Relaxed surfaces of Cs2NaCaH5 (I4mm)

Miller indices refer to the conventional cell with roughly a = 6.5 Å, c = 9.2 Å. A slab's termination, or an adsorbate's site, needn't be the most stable one. Unless it was free, the lattice is the bulk crystal's, which may come from another functional.

A (110) slab (3 Ca, 6 Cs, 15 H and 3 Na atoms), relaxed in r2SCAN+rVV10:
27
Lattice="6.5897 0 0 -0.2055 6.5865 0 0 0 30.1392" pbc="T T F"
Cs 0.063 3.304 8.168
H 5.977 0.482 8.428
H 1.525 4.908 10.283
H 1.565 1.697 10.436
H 5.064 4.546 10.417
Ca -0.023 6.404 10.355
Na 3.049 3.503 10.719
H 6.498 0.052 12.593
Cs 3.331 0.034 12.674
Cs -0.061 3.253 12.773
H 3.031 3.472 12.924
Na 6.403 0.162 15.07
H 1.729 1.552 15.07
H 4.926 1.669 15.07
Ca 3.394 3.123 15.07
H 4.794 4.9 15.07
H 3.031 3.472 17.215
Cs -0.061 3.253 17.367
Cs 3.331 0.034 17.465
H 6.498 0.052 17.546
Na 3.049 3.503 19.42
H 1.565 1.697 19.703
H 5.064 4.546 19.723
Ca -0.023 6.404 19.784
H 1.525 4.908 19.856
H 5.977 0.482 21.711
Cs 0.063 3.304 21.971

A (101) slab (3 Ca, 6 Cs, 15 H and 3 Na atoms), relaxed in r2SCAN+rVV10 with the first 9 atoms held:
27
Lattice="6.4862 0 0 -3.2431 5.7364 0 0 0 30.9311" pbc="T T F"
Cs 3.243 2.219 13.548
H -1.577 4.997 13.54
H 1.577 4.997 13.54
Ca 0 4.364 15.018
H -1.577 3.214 16.142
H 1.577 3.214 16.142
Cs 0 0.386 16.223
H 3.243 0.361 16.206
Na 3.243 2.09 17.391
Cs 0 0.313 8.178
H -1.651 2.955 8.336
H 1.651 2.955 8.336
Ca 3.243 2.299 9.679
Cs 0 4.033 10.702
H 1.668 1.193 10.921
H 4.818 1.193 10.921
H 3.243 3.977 10.976
Na 0 0.049 11.976
Cs 0 4.219 18.658
H 1.589 1.429 19.137
H 4.897 1.429 19.137
Ca 0 0.629 20.522
H -1.716 4.977 21.341
H 1.716 4.977 21.341
Cs 3.243 2.225 21.554
H 0 2.142 22.096
Na 0 4.209 22.264

A (101) slab (9 Ca, 18 Cs, 45 H and 9 Na atoms), relaxed in r2SCAN+rVV10 with the first 30 atoms held:
81
Lattice="6.5897 0 0 2.9866 16.9389 0 0 0 32.4304" pbc="T T F"
Na 3.21 5.636 13.54
Na 6.402 11.283 13.54
Na 3.004 16.929 13.54
Cs 3.528 1.731 15.047
H 6.766 1.814 15.039
H 1.729 4.56 15.039
Cs 6.72 7.377 15.047
H 3.369 7.46 15.039
H 4.921 10.206 15.039
Cs 3.322 13.024 15.047
H 6.561 13.106 15.039
H 8.113 15.852 15.039
Ca 6.991 3.499 16.517
Ca 3.593 9.145 16.517
Ca 6.785 14.791 16.517
H 5.214 2.692 17.641
H 6.766 5.438 17.641
H 1.816 8.338 17.641
H 3.369 11.084 17.641
H 5.008 13.984 17.641
H 6.561 16.73 17.641
H 1.91 2.646 17.705
Cs 3.528 5.456 17.722
H 5.102 8.292 17.705
Cs 6.72 11.103 17.722
H 8.294 13.938 17.705
Cs 3.322 16.749 17.722
Na 3.415 1.795 18.89
Na 6.607 7.441 18.89
Na 3.21 13.087 18.89
Na 6.349 14.898 8.994
H 4.694 13.685 9.488
Cs 3.584 5.477 9.732
H 6.66 5.778 9.678
H 6.189 16.892 9.653
H 4.946 2.607 9.763
H 8.129 13.97 9.801
Cs 3.011 16.931 9.783
H 1.808 8.661 9.898
Cs 6.675 11.151 9.852
Ca 3.522 1.663 11.13
Ca 6.926 7.415 11.098
Ca 3.238 13.261 11.136
H 4.84 12.092 12.122
H 1.735 0.865 12.224
Cs 6.711 3.71 12.225
H 5.014 0.675 12.293
H 3.404 3.607 12.284
H 1.777 6.516 12.342
H 5.125 6.553 12.297
H 6.589 9.326 12.31
H 8.304 12.072 12.299
Cs 3.42 9.215 12.47
Cs 6.576 14.9 12.48
H 3.381 14.967 12.469
Cs 3.478 9.179 20.23
Cs 6.659 15.034 20.234
Cs 6.762 3.501 20.278
H 3.508 3.729 20.287
H 5.117 6.451 20.403
H 1.852 0.743 20.502
H 5.305 0.709 20.544
H 3.47 14.683 20.498
H 6.837 9.227 20.578
H 8.313 11.96 20.564
Ca 3.302 16.557 21.643
Ca 3.767 5.32 21.834
Ca 6.914 10.958 22.056
H 1.839 4.642 22.542
H 4.88 10.447 22.739
Cs 3.483 1.867 22.797
H 3.432 7.304 22.871
H 6.528 13.012 22.911
H 5.251 4.312 23.026
Cs 6.809 6.954 23.062
Cs 3.288 13.074 23.055
H 8.327 15.945 23.13
H 4.821 16.012 23.203
H 8.259 10.193 23.607
Na 3.501 9.202 23.733
Na 6.569 14.987 23.715
